Relaxed point defects in In6SnBr8 (R-3)

Each is one defect in a periodic cell, named by the atoms that it adds and removes. Nearby atoms may have rearranged, and its site needn't be the most stable one. Unless it was free, the lattice is the bulk crystal's, which may come from another functional.

Zn in place of one In atom (Br32In23Sn4Zn, charge +1), loosely relaxed in r2SCAN+rVV10:
60
Lattice="0 11.3783 6.2077 9.8539 -5.6892 6.2077 9.8539 5.6892 -6.2077" pbc="T T T"
Br 12.394 8.405 -1.668
Br 10.884 1.994 -1.569
Br 6.156 6.472 -1.581
In 7.977 3.407 -1.537
In 12.578 5.162 -1.421
In 8.835 8.365 -1.44
Br 9.761 5.642 -0.552
Sn 4.949 8.552 0.018
Br 14.754 2.765 0.634
Br 4.919 2.864 0.56
Br 9.952 11.369 0.616
In 5.591 -0.01 1.144
In 16.694 4.893 1.353
In 10.894 8.616 1.42
In 7.1 11.777 1.426
In 15.849 0.136 1.539
In 11.942 3.198 1.521
In 2.102 3.264 1.459
In 6.706 5.124 1.475
In 11.638 13.709 1.514
Br 13.644 6.378 1.606
Br 13.631 10.358 1.585
Br 12.26 0.029 1.655
Br 2.352 0.086 1.699
Br 18.4 2.055 1.74
Br 3.763 6.414 1.702
Br 7.373 8.56 1.748
Br 8.769 14.966 1.689
Br 8.58 1.869 1.922
Zn 8.331 -0.081 3.441
Br 6.082 0.227 4.338
Br 11.274 -3.624 4.516
Br 15.94 4.949 4.498
Br 11.127 9.29 4.485
Br 7.44 11.333 4.496
Br 12.396 2.762 4.556
Br 6.186 5.012 4.59
Br 1.255 9.291 4.585
Br 17.179 11.268 4.602
In 12.758 -0.48 4.73
In 13.031 6.248 4.652
In 3.761 11.208 4.679
In 3.095 6.181 4.752
In 7.669 8.095 4.778
In 17.598 8.113 4.777
In 13.761 11.179 4.762
In 8.971 3.311 5.078
Br 9.747 0.03 5.384
Br 4.858 8.425 5.686
Br 14.738 8.501 5.732
Sn 9.836 11.244 6.123
Sn 9.786 -5.543 6.161
Sn 4.995 2.726 6.172
Br 9.812 5.802 6.865
In 11.803 7.962 7.709
In 11.015 3.084 7.81
In 6.901 6.179 7.812
Br 7.413 2.921 7.862
Br 13.455 5.014 7.893
Br 8.512 9.312 8.297

Zn in place of one In atom (Br32In23Sn4Zn, charge -1), loosely relaxed in r2SCAN+rVV10:
60
Lattice="0 11.3783 6.2077 9.8539 -5.6892 6.2077 9.8539 5.6892 -6.2077" pbc="T T T"
Br 10.961 2.149 -1.715
Br 12.395 8.485 -1.654
Br 6.206 6.496 -1.557
In 8.071 3.434 -1.483
In 12.699 5.271 -1.451
In 8.781 8.42 -1.333
Br 9.846 5.678 -0.544
Sn 4.931 8.588 0.034
Sn 14.783 8.439 0.086
Br 14.688 2.718 0.475
Br 4.921 2.859 0.609
Br 9.837 11.454 0.57
In 17.06 4.626 0.701
In 10.88 8.724 1.447
In 6.979 11.849 1.43
In 11.622 13.728 1.428
In 5.98 0.14 1.473
In 15.8 0.121 1.539
In 2.096 3.324 1.488
In 11.936 3.254 1.482
In 6.682 5.114 1.542
Br 2.319 0.107 1.64
Br 8.552 2.03 1.613
Br 8.752 15.047 1.607
Br 12.247 -0.004 1.728
Br 13.425 6.363 1.666
Br 7.319 8.642 1.737
Br 13.496 10.602 1.675
Br 3.776 6.365 1.769
Br 18.465 1.976 1.899
Br 11.208 -3.483 4.512
Zn 8.008 -2.372 4.55
Br 6.163 0.882 4.468
Br 12.392 2.87 4.526
Br 11.062 9.255 4.504
Br 5.992 4.951 4.623
Br 15.925 4.959 4.62
Br 1.221 9.425 4.578
Br 7.442 11.295 4.565
Br 17.153 11.269 4.561
In 8.768 2.769 4.707
In 13.028 6.243 4.748
In 17.607 8.139 4.737
In 12.678 -0.399 4.77
In 3.103 6.268 4.822
In 7.735 8.097 4.806
In 13.688 11.229 4.758
In 3.873 11.274 4.792
Br 9.943 0.209 5.731
Br 4.891 8.531 5.667
Br 14.759 8.545 5.737
Sn 9.809 -5.536 6.139
Sn 9.848 11.344 6.206
Br 9.859 5.672 6.744
In 11.672 7.931 7.62
In 10.936 2.997 7.709
In 6.999 6.096 7.68
Br 7.428 2.914 7.847
Br 13.543 4.987 7.945
Br 8.687 9.257 7.921

Zn in place of one In atom (Br32In23Sn4Zn, atomic moments summing to 0.6 μB), relaxed in r2SCAN+rVV10:
60
Lattice="0 11.3783 6.2077 9.8539 -5.6892 6.2077 9.8539 5.6892 -6.2077" pbc="T T T"
Sn 9.888 5.717 -6.061
Br 10.852 2.017 -1.597
Br 6.139 6.541 -1.599
Br 12.384 8.452 -1.603
In 7.962 3.459 -1.425
In 12.667 5.286 -1.352
In 8.773 8.414 -1.317
Br 9.804 5.66 -0.567
Sn 9.799 -0.019 0.062
Sn 14.769 8.441 0.149
Br 9.785 11.485 0.515
Br 4.881 2.893 0.577
Br 14.733 2.856 0.593
In 5.937 0.192 1.486
In 15.792 0.242 1.529
In 11.91 3.321 1.502
In 6.66 5.141 1.508
In 10.857 8.754 1.46
In 6.936 11.891 1.499
In 11.641 13.608 1.472
Br 8.533 2.11 1.644
In 2.059 3.368 1.557
Br 12.273 0.064 1.68
Br 3.742 6.4 1.711
Br 13.363 6.433 1.738
Br 13.449 10.608 1.676
Br 8.719 14.988 1.701
Br 2.41 0.07 1.765
Br 7.281 8.657 1.754
Br 18.477 2.016 1.917
Zn 8.477 -2.963 4.294
Br 17.368 11.666 4.432
Br 11.002 -3.471 4.522
Br 6.159 0.818 4.512
Br 12.35 2.911 4.539
Br 11.108 9.339 4.546
Br 5.972 4.898 4.554
Br 15.953 5.041 4.629
Br 7.39 11.309 4.574
In 13.103 6.303 4.742
In 17.663 8.06 4.714
Br 1.264 9.337 4.669
In 13.685 11.289 4.748
In 12.674 -0.337 4.79
In 8.771 2.807 4.752
In 3.079 6.213 4.753
In 7.721 8.137 4.755
In 3.885 11.212 4.829
Br 4.871 8.509 5.622
Br 14.865 8.681 5.62
Br 9.953 0.255 5.861
In 7.439 -1.436 6.195
Sn 14.761 2.94 6.225
Br 9.871 5.701 6.679
In 6.952 6.066 7.518
In 11.756 7.864 7.512
In 10.923 3.039 7.739
Br 7.418 2.909 7.898
Br 13.538 4.996 8.008
Br 8.48 9.079 8.081
